Relaxed surfaces of Zr3Si (P42/n)

Miller indices refer to the conventional cell with roughly a = 11.0 Å, c = 5.4 Å. A slab's termination, or an adsorbate's site, needn't be the most stable one. Unless it was free, the lattice is the bulk crystal's, which may come from another functional.

A (110) slab (8 Si and 24 Zr atoms), relaxed in r2SCAN with the first 10 atoms held:
32
Lattice="5.4436 0 0 0 15.5918 0 0 0 21.5981" pbc="T T F"
Si 2.926 6.526 9.755
Si 2.518 14.322 9.755
Si 0.204 1.93 10.415
Zr 0.149 6.936 10.394
Si 5.24 9.726 10.415
Zr 5.294 14.732 10.394
Zr 2.871 1.291 10.826
Zr 2.572 9.087 10.826
Zr 4.135 4.185 10.871
Zr 1.308 11.981 10.871
Zr 1.465 7.117 7.535
Zr 3.979 14.913 7.535
Zr 4.46 5.424 7.841
Zr 0.983 13.22 7.841
Zr 1.318 0.723 8.055
Zr 4.126 8.519 8.055
Zr 4.113 2.309 8.164
Zr 1.331 10.105 8.164
Zr 1.529 4.083 9.164
Zr 3.915 11.879 9.164
Zr 1.309 3.645 12.393
Zr 4.135 11.441 12.393
Zr 2.634 6.537 12.608
Zr 2.809 14.333 12.608
Zr 5.374 0.944 13.025
Si 5.309 5.95 12.981
Zr 0.07 8.74 13.025
Si 0.134 13.746 12.981
Si 2.64 1.372 13.559
Si 2.803 9.167 13.559
Zr 3.974 3.709 13.874
Zr 1.469 11.505 13.874

A (110) slab (8 Si and 24 Zr atoms), relaxed in r2SCAN with the first 16 atoms held:
32
Lattice="5.4436 0 0 0 15.5918 0 0 0 21.5981" pbc="T T F"
Zr 3.974 3.709 6.474
Zr 1.469 11.505 6.474
Si 2.64 1.372 6.789
Si 2.803 9.167 6.789
Zr 5.374 0.944 7.323
Zr 0.07 8.74 7.323
Si 5.309 5.95 7.367
Si 0.134 13.746 7.367
Zr 2.634 6.537 7.74
Zr 2.809 14.333 7.74
Zr 1.309 3.645 7.955
Zr 4.135 11.441 7.955
Zr 2.871 1.291 9.522
Zr 4.135 4.185 9.477
Zr 2.572 9.087 9.522
Zr 1.308 11.981 9.477
Si 0.206 1.909 9.923
Si 5.238 9.705 9.923
Zr 0.16 6.942 9.958
Zr 5.284 14.738 9.958
Si 2.921 6.521 10.519
Si 2.522 14.317 10.519
Zr 1.523 4.083 11.166
Zr 3.92 11.879 11.166
Zr 4.114 2.302 12.174
Zr 1.329 10.098 12.174
Zr 1.318 0.713 12.281
Zr 4.125 8.509 12.281
Zr 4.442 5.427 12.477
Zr 1.001 13.223 12.477
Zr 1.482 7.104 12.784
Zr 3.962 14.9 12.784

A (110) slab with O added as an adsorbate (1 O, 8 Si and 24 Zr atoms), relaxed in r2SCAN with the first 16 atoms held:
33
Lattice="5.4436 0 0 0 15.5918 0 0 0 21.5981" pbc="T T F"
Zr 3.974 3.709 6.474
Zr 1.469 11.505 6.474
Si 2.64 1.372 6.789
Si 2.803 9.167 6.789
Zr 5.374 0.944 7.323
Zr 0.07 8.74 7.323
Si 5.309 5.95 7.367
Si 0.134 13.746 7.367
Zr 2.634 6.537 7.74
Zr 2.809 14.333 7.74
Zr 1.309 3.645 7.955
Zr 4.135 11.441 7.955
Zr 2.871 1.291 9.522
Zr 4.135 4.185 9.477
Zr 2.572 9.087 9.522
Zr 1.308 11.981 9.477
Zr 0.149 6.945 9.95
Si 5.246 9.699 9.918
Si 0.197 1.9 9.956
Zr 5.285 14.71 9.963
Si 2.912 6.524 10.512
Si 2.531 14.311 10.54
Zr 1.489 4.092 11.167
Zr 3.901 11.828 11.17
Zr 4.098 2.374 12.236
Zr 1.354 10.069 12.184
Zr 1.317 0.701 12.296
Zr 4.118 8.525 12.274
Zr 0.996 13.153 12.433
Zr 4.423 5.467 12.49
Zr 1.468 7.096 12.778
Zr 3.971 14.861 12.887
O 5.014 0.955 13.427

A (110) slab with O added as an adsorbate (1 O, 8 Si and 24 Zr atoms), relaxed in r2SCAN with the first 16 atoms held:
33
Lattice="5.4436 0 0 0 15.5918 0 0 0 21.5981" pbc="T T F"
Zr 3.974 3.709 6.474
Zr 1.469 11.505 6.474
Si 2.64 1.372 6.789
Si 2.803 9.167 6.789
Zr 5.374 0.944 7.323
Zr 0.07 8.74 7.323
Si 5.309 5.95 7.367
Si 0.134 13.746 7.367
Zr 2.634 6.537 7.74
Zr 2.809 14.333 7.74
Zr 1.309 3.645 7.955
Zr 4.135 11.441 7.955
Zr 2.871 1.291 9.522
Zr 4.135 4.185 9.477
Zr 2.572 9.087 9.522
Zr 1.308 11.981 9.477
Si 0.202 1.903 9.913
Si 5.251 9.706 9.935
Zr 0.169 6.919 9.969
Zr 5.29 14.739 9.955
Si 2.93 6.537 10.53
Si 2.526 14.321 10.515
Zr 1.503 4.057 11.165
Zr 3.926 11.886 11.165
Zr 4.135 2.274 12.173
Zr 1.329 0.721 12.272
Zr 4.142 8.494 12.288
Zr 1.364 10.13 12.253
Zr 4.353 5.346 12.462
Zr 1 13.26 12.481
Zr 1.501 7.024 12.845
Zr 3.967 14.885 12.783
O 2.409 8.767 13.418

A (110) slab with O added as an adsorbate (1 O, 32 Si and 96 Zr atoms), relaxed in RPBE with the first 64 atoms held:
129
Lattice="10.9488 0 0 0 15.6926 0 0 0 29.4877" pbc="T T F"
Zr 1.458 3.693 6.501
Zr 6.932 3.693 6.501
Zr 4.017 11.539 6.501
Zr 9.491 11.539 6.501
Si 2.801 1.334 6.8
Si 8.276 1.334 6.8
Si 2.673 9.181 6.8
Si 8.147 9.181 6.8
Zr 0.053 0.906 7.364
Zr 5.528 0.906 7.364
Si 0.134 5.962 7.383
Si 5.608 5.962 7.383
Zr 5.421 8.752 7.364
Zr 10.895 8.752 7.364
Si 5.34 13.808 7.383
Si 10.815 13.808 7.383
Zr 2.823 6.566 7.769
Zr 8.297 6.566 7.769
Zr 2.652 14.412 7.769
Zr 8.126 14.412 7.769
Zr 4.147 3.634 7.911
Zr 9.622 3.634 7.911
Zr 1.327 11.481 7.911
Zr 6.801 11.481 7.911
Zr 1.311 4.213 9.502
Zr 6.786 4.213 9.502
Zr 4.163 12.059 9.502
Zr 9.638 12.059 9.502
Zr 2.586 1.303 9.562
Zr 8.06 1.303 9.562
Zr 2.888 9.149 9.562
Zr 8.363 9.149 9.562
Si 5.274 1.939 9.963
Si 10.748 1.939 9.963
Zr 5.326 6.976 9.975
Zr 10.8 6.976 9.975
Si 0.201 9.785 9.963
Si 5.675 9.785 9.963
Zr 0.148 14.823 9.975
Zr 5.623 14.823 9.975
Si 2.536 6.562 10.618
Si 8.011 6.562 10.618
Si 2.938 14.409 10.618
Si 8.412 14.409 10.618
Zr 3.935 4.124 11.109
Zr 9.41 4.124 11.109
Zr 1.539 11.971 11.109
Zr 7.013 11.971 11.109
Zr 4.054 0.818 12.313
Zr 9.528 0.818 12.313
Zr 1.42 8.664 12.313
Zr 6.895 8.664 12.313
Zr 1.198 2.429 12.401
Zr 6.673 2.429 12.401
Zr 4.276 10.276 12.401
Zr 9.751 10.276 12.401
Zr 1.198 5.417 12.804
Zr 6.673 5.417 12.804
Zr 4.276 13.263 12.804
Zr 9.751 13.263 12.804
Zr 4.054 7.028 12.891
Zr 9.528 7.028 12.891
Zr 1.42 14.875 12.891
Zr 6.895 14.875 12.891
Zr 3.923 3.729 14.108
Zr 9.391 3.728 14.107
Zr 1.557 11.577 14.102
Zr 7.028 11.577 14.102
Si 2.528 1.29 14.594
Si 7.996 1.289 14.587
Si 2.949 9.135 14.585
Si 8.424 9.136 14.583
Zr 5.31 0.883 15.223
Zr 10.782 0.884 15.208
Si 5.276 5.91 15.245
Si 10.752 5.906 15.244
Zr 0.164 8.727 15.207
Zr 5.64 8.729 15.207
Si 0.2 13.756 15.244
Si 5.672 13.757 15.25
Zr 2.584 6.539 15.631
Zr 8.058 6.538 15.628
Zr 2.89 14.393 15.644
Zr 8.368 14.386 15.625
Zr 1.311 3.632 15.745
Zr 6.779 3.635 15.746
Zr 4.167 11.479 15.742
Zr 9.642 11.483 15.745
Zr 2.862 1.264 17.429
Zr 8.332 1.285 17.403
Zr 4.143 4.197 17.374
Zr 9.627 4.194 17.361
Zr 2.621 9.124 17.401
Zr 8.101 9.115 17.4
Zr 1.332 12.037 17.352
Zr 6.808 12.038 17.353
Si 0.198 1.92 17.81
Si 5.658 1.907 17.835
Zr 0.158 6.963 17.839
Zr 5.635 6.959 17.838
Si 5.291 9.758 17.798
Si 10.764 9.764 17.8
Zr 10.794 14.807 17.833
Zr 5.308 14.772 17.863
Si 8.407 6.541 18.42
Si 2.93 6.551 18.426
Si 8.029 14.397 18.425
Si 2.54 14.376 18.452
Zr 1.501 4.111 19.042
Zr 6.995 4.088 19.041
Zr 3.942 11.905 19.048
Zr 9.42 11.931 19.026
Zr 6.841 10.12 20.047
Zr 9.597 2.284 20.051
Zr 4.124 2.37 20.11
Zr 1.368 10.143 20.051
Zr 1.307 0.694 20.156
Zr 6.795 0.695 20.197
Zr 4.154 8.563 20.162
Zr 9.634 8.553 20.158
Zr 6.528 13.215 20.319
Zr 9.916 5.434 20.364
Zr 4.457 5.463 20.373
Zr 0.992 13.251 20.364
Zr 1.483 7.134 20.693
Zr 6.969 7.125 20.69
Zr 9.496 14.953 20.702
Zr 3.966 14.943 20.772
O 5.028 0.94 21.341

A (110) slab with O added as an adsorbate (1 O, 32 Si and 96 Zr atoms), relaxed in RPBE with the first 64 atoms held:
129
Lattice="10.9488 0 0 0 15.6926 0 0 0 29.4877" pbc="T T F"
Zr 1.458 3.693 6.501
Zr 6.932 3.693 6.501
Zr 4.017 11.539 6.501
Zr 9.491 11.539 6.501
Si 2.801 1.334 6.8
Si 8.276 1.334 6.8
Si 2.673 9.181 6.8
Si 8.147 9.181 6.8
Zr 0.053 0.906 7.364
Zr 5.528 0.906 7.364
Si 0.134 5.962 7.383
Si 5.608 5.962 7.383
Zr 5.421 8.752 7.364
Zr 10.895 8.752 7.364
Si 5.34 13.808 7.383
Si 10.815 13.808 7.383
Zr 2.823 6.566 7.769
Zr 8.297 6.566 7.769
Zr 2.652 14.412 7.769
Zr 8.126 14.412 7.769
Zr 4.147 3.634 7.911
Zr 9.622 3.634 7.911
Zr 1.327 11.481 7.911
Zr 6.801 11.481 7.911
Zr 1.311 4.213 9.502
Zr 6.786 4.213 9.502
Zr 4.163 12.059 9.502
Zr 9.638 12.059 9.502
Zr 2.586 1.303 9.562
Zr 8.06 1.303 9.562
Zr 2.888 9.149 9.562
Zr 8.363 9.149 9.562
Si 5.274 1.939 9.963
Si 10.748 1.939 9.963
Zr 5.326 6.976 9.975
Zr 10.8 6.976 9.975
Si 0.201 9.785 9.963
Si 5.675 9.785 9.963
Zr 0.148 14.823 9.975
Zr 5.623 14.823 9.975
Si 2.536 6.562 10.618
Si 8.011 6.562 10.618
Si 2.938 14.409 10.618
Si 8.412 14.409 10.618
Zr 3.935 4.124 11.109
Zr 9.41 4.124 11.109
Zr 1.539 11.971 11.109
Zr 7.013 11.971 11.109
Zr 4.054 0.818 12.313
Zr 9.528 0.818 12.313
Zr 1.42 8.664 12.313
Zr 6.895 8.664 12.313
Zr 1.198 2.429 12.401
Zr 6.673 2.429 12.401
Zr 4.276 10.276 12.401
Zr 9.751 10.276 12.401
Zr 1.198 5.417 12.804
Zr 6.673 5.417 12.804
Zr 4.276 13.263 12.804
Zr 9.751 13.263 12.804
Zr 4.054 7.028 12.891
Zr 9.528 7.028 12.891
Zr 1.42 14.875 12.891
Zr 6.895 14.875 12.891
Zr 3.922 3.73 14.099
Zr 9.394 3.728 14.105
Zr 1.554 11.572 14.104
Zr 7.025 11.576 14.108
Si 2.525 1.291 14.585
Si 8 1.289 14.586
Si 2.95 9.134 14.587
Si 8.422 9.135 14.592
Zr 5.309 0.884 15.205
Zr 10.784 0.883 15.208
Si 5.281 5.909 15.25
Si 10.749 5.907 15.244
Zr 0.164 8.73 15.213
Zr 5.637 8.723 15.224
Si 0.198 13.756 15.242
Si 5.672 13.756 15.243
Zr 2.583 6.535 15.617
Zr 8.062 6.542 15.645
Zr 2.892 14.387 15.628
Zr 8.365 14.387 15.629
Zr 1.306 3.634 15.743
Zr 6.786 3.635 15.749
Zr 4.168 11.477 15.739
Zr 9.64 11.483 15.754
Zr 4.15 4.183 17.347
Zr 1.334 12.043 17.345
Zr 2.85 1.269 17.404
Zr 8.33 1.271 17.404
Zr 9.622 4.196 17.368
Zr 2.623 9.117 17.407
Zr 8.1 9.138 17.415
Zr 6.785 12.044 17.363
Si 0.188 1.914 17.806
Si 5.662 1.909 17.795
Zr 0.164 6.954 17.834
Si 5.287 9.761 17.823
Si 10.781 9.767 17.816
Zr 5.305 14.805 17.839
Zr 10.785 14.803 17.84
Zr 5.65 6.944 17.87
Si 2.934 6.532 18.4
Si 8.423 6.566 18.446
Si 2.535 14.393 18.424
Si 8.009 14.389 18.422
Zr 1.533 4.084 19.031
Zr 6.981 4.073 19.036
Zr 9.416 11.932 19.015
Zr 3.946 11.952 19.054
Zr 4.133 2.272 20.047
Zr 9.584 2.294 20.051
Zr 4.146 8.501 20.148
Zr 1.445 10.156 20.062
Zr 6.834 10.152 20.115
Zr 1.311 0.705 20.162
Zr 6.793 0.703 20.157
Zr 9.67 8.59 20.201
Zr 9.942 5.425 20.349
Zr 4.349 5.361 20.359
Zr 1.011 13.265 20.352
Zr 6.482 13.3 20.371
Zr 1.53 7.119 20.694
Zr 3.971 14.964 20.698
Zr 9.46 14.973 20.686
Zr 7.018 7.031 20.76
O 7.902 8.805 21.337

A (101) slab with O added as an adsorbate (1 O, 16 Si and 48 Zr atoms), relaxed in RPBE with the first 32 atoms held:
65
Lattice="11.0964 0 0 0 12.3733 0 0 0 24.3156" pbc="T T F"
Si 2.358 0.893 6.36
Zr 7.42 9.534 6.517
Zr 8.075 6.271 6.686
Zr 1.871 3.56 6.823
Zr 4.847 2.119 7.09
Zr 10.245 8.23 7.092
Zr 4.248 11.355 7.109
Si 10.661 5.369 7.172
Zr 1.371 10.857 7.386
Zr 10.833 1.055 7.504
Si 6.091 4.577 7.59
Zr 5.28 7.308 7.57
Zr 8.676 3.5 7.823
Zr 7.395 0.284 7.929
Zr 1.781 6.61 8.285
Si 3.256 9.093 8.33
Si 7.894 8.063 8.646
Zr 9.245 10.567 8.876
Zr 2.486 1.418 9.096
Zr 3.745 4.483 9.145
Zr 5.948 9.925 9.184
Si 5.034 0.267 9.328
Zr 0.377 3.717 9.351
Zr 6.365 2.644 9.721
Zr 9.88 6.424 9.682
Si 0.51 11.836 9.724
Zr 0.712 8.902 9.811
Zr 6.79 5.896 9.947
Zr 9.477 1.272 10.257
Zr 3.067 10.966 10.399
Si 8.784 3.97 10.507
Zr 4.018 7.575 10.552
Si 2.322 3.305 11.32
Zr 7.08 12.057 11.255
Zr 1.582 6.001 11.446
Zr 8.009 8.665 11.42
Zr 4.309 1.366 11.861
Zr 10.37 10.741 11.986
Zr 1.217 0.845 12.122
Zr 4.746 4.604 12.097
Si 10.585 7.806 12.11
Zr 10.752 3.58 12.461
Si 6.034 6.989 12.516
Zr 5.131 9.706 12.65
Zr 7.362 2.789 12.684
Zr 8.603 5.849 12.702
Zr 1.849 9.091 12.921
Si 3.196 11.587 13.171
Zr 9.325 0.658 13.526
Si 7.831 10.548 13.471
Zr 2.452 3.794 14.036
Zr 3.658 6.884 14.05
Si 4.995 2.656 14.227
Zr 0.33 6.19 14.345
Zr 5.809 12.316 14.262
Zr 9.734 8.836 14.437
Si 0.469 1.885 14.618
Zr 6.313 5.095 14.722
Zr 6.866 8.279 14.713
Zr 0.848 11.409 14.736
Zr 9.261 3.726 14.982
O 2.251 5.686 15.023
Zr 3.035 0.939 15.196
Zr 3.655 10.133 15.299
Si 8.777 6.39 15.434
